Relaxed surfaces of PdCu4 (Cmmm)

Miller indices refer to the conventional cell with roughly a = 3.7 Å, b = 18.3 Å, c = 3.7 Å. A slab's termination, or an adsorbate's site, needn't be the most stable one. Unless it was free, the lattice is the bulk crystal's, which may come from another functional.

A (151) slab (40 Cu and 10 Pd atoms), relaxed in r2SCAN:
50
Lattice="5.1925 0 0 1.3805 11.1292 0 0 0 22.7771" pbc="T T F"
Pd 1.388 3.786 7.149
Cu 2.654 1.517 7.196
Cu 5.274 1.532 7.199
Cu 3.984 3.821 7.196
Cu 2.727 6.022 7.211
Cu 5.267 6.02 7.21
Cu 1.423 8.312 7.233
Pd 4.016 8.285 7.18
Cu 2.713 10.514 7.229
Cu 5.347 10.509 7.245
Cu 0.059 0.031 9.266
Cu 2.64 0.041 9.264
Cu 1.367 2.297 9.267
Pd 3.963 2.283 9.271
Cu 2.677 4.527 9.276
Cu 5.284 4.528 9.277
Pd 1.398 6.775 9.297
Cu 3.998 6.781 9.289
Cu 2.726 9.015 9.31
Cu 5.298 9.017 9.314
Pd 1.347 0.784 11.384
Cu 3.943 0.783 11.374
Cu 2.662 3.028 11.389
Cu 5.258 3.028 11.389
Cu 1.381 5.272 11.403
Pd 3.977 5.272 11.394
Cu 2.697 7.518 11.411
Cu 5.29 7.519 11.422
Cu 1.415 9.666 11.355
Cu 4.008 9.667 11.366
Cu 2.647 1.529 13.501
Cu 5.233 1.528 13.5
Pd 1.361 3.772 13.506
Cu 3.957 3.759 13.51
Cu 2.684 6.014 13.513
Cu 5.265 6.024 13.511
Cu 1.407 8.168 13.463
Cu 3.978 8.17 13.467
Cu 2.707 10.404 13.488
Pd 5.307 10.41 13.481
Cu 1.358 6.676 15.532
Cu 3.992 6.671 15.548
Cu 5.282 8.873 15.544
Cu 0.057 0.036 15.567
Cu 2.597 0.034 15.566
Cu 1.34 2.235 15.581
Pd 3.936 2.269 15.628
Cu 2.67 4.538 15.581
Cu 5.243 4.524 15.578
Pd 2.689 8.9 15.597

A (010) slab (16 Cu and 4 Pd atoms), relaxed in r2SCAN with the first 8 atoms held:
20
Lattice="3.6483 0 0 0 3.6949 0 0 0 30.5342" pbc="T T F"
Cu 1.824 0 12.518
Cu 0 1.847 12.518
Cu 0 0 14.35
Pd 1.824 1.847 14.353
Cu 1.824 0 16.181
Cu 0 1.847 16.187
Cu 0 0 17.89
Cu 1.824 1.847 17.896
Cu 0 0 7.171
Cu 1.824 1.847 7.179
Cu 1.824 0 8.834
Cu 0 1.847 8.83
Cu 0 0 10.68
Pd 1.824 1.847 10.679
Pd 1.824 0 19.719
Cu 0 1.847 19.727
Cu 0 0 21.57
Cu 1.824 1.847 21.571
Cu 0 1.847 23.281
Pd 1.824 0 23.403

A (001) slab (24 Cu and 6 Pd atoms), relaxed in r2SCAN with the first 10 atoms held:
30
Lattice="3.6949 0 0 -1.8474 9.0409 0 0 0 23.4007" pbc="T T F"
Cu 1.847 0 10.788
Pd 0 1.835 10.788
Cu 1.847 3.663 10.788
Cu 0 5.378 10.788
Pd 1.847 7.206 10.788
Cu 0 0 12.612
Cu 1.847 1.832 12.612
Cu 0 3.669 12.612
Cu 1.847 5.372 12.612
Cu 0 7.209 12.612
Pd 0 1.84 7.113
Pd 1.847 7.2 7.113
Cu 1.847 0 7.233
Cu 1.847 3.672 7.24
Cu 0 5.369 7.24
Cu 0 0 8.938
Cu 1.847 1.825 8.945
Cu 0 7.216 8.945
Cu 0 3.646 8.964
Cu 1.847 5.395 8.964
Pd 0 1.829 14.448
Cu 1.847 3.663 14.439
Cu 0 5.378 14.439
Pd 1.847 7.212 14.448
Cu 1.847 0 14.46
Cu 0 0 16.224
Cu 1.847 1.845 16.222
Cu 0 3.663 16.207
Cu 1.847 5.378 16.207
Cu 0 7.196 16.222

A (131) slab (40 Cu and 10 Pd atoms), relaxed in r2SCAN:
50
Lattice="5.1925 0 0 -1.2487 9.8439 0 0 0 25.6878" pbc="T T F"
Cu 0.075 6.393 7.302
Cu 2.613 6.377 7.297
Pd 3.938 4.226 7.622
Cu 1.344 4.251 7.662
Cu 0.006 2.038 8.12
Cu 2.657 2.042 8.115
Pd 0.072 9.705 8.492
Cu 2.667 9.741 8.543
Cu 1.358 7.545 9.022
Cu 3.943 7.549 9.007
Cu 0.033 5.425 9.556
Cu 2.651 5.422 9.56
Pd 1.328 3.216 10.005
Cu 3.926 3.218 10.001
Cu 0.026 1.01 10.443
Cu 2.609 1.009 10.443
Cu 0.053 8.679 10.908
Pd 2.653 8.672 10.931
Cu 1.337 6.484 11.408
Cu 3.936 6.485 11.417
Cu 0.028 4.39 11.913
Cu 2.622 4.394 11.909
Cu 1.312 2.185 12.373
Pd 3.906 2.184 12.367
Cu 0 0 12.844
Cu 2.596 0 12.844
Pd 0.037 7.66 13.32
Cu 2.632 7.659 13.315
Cu 1.322 5.45 13.778
Cu 3.916 5.454 13.775
Cu 0.008 3.359 14.271
Cu 2.607 3.36 14.28
Pd 1.291 1.172 14.757
Cu 3.891 1.165 14.78
Cu 1.335 8.835 15.245
Cu 3.918 8.834 15.245
Cu 0.017 6.626 15.687
Pd 2.616 6.628 15.683
Cu 1.293 4.422 16.128
Cu 3.911 4.419 16.132
Cu 0.001 2.295 16.681
Cu 2.586 2.299 16.666
Cu 1.277 0.103 17.145
Pd 3.871 0.139 17.196
Cu 1.286 7.802 17.573
Cu 3.938 7.806 17.568
Cu 2.6 5.592 18.026
Pd 0.005 5.618 18.066
Cu 1.33 3.466 18.39
Cu 3.869 3.451 18.386
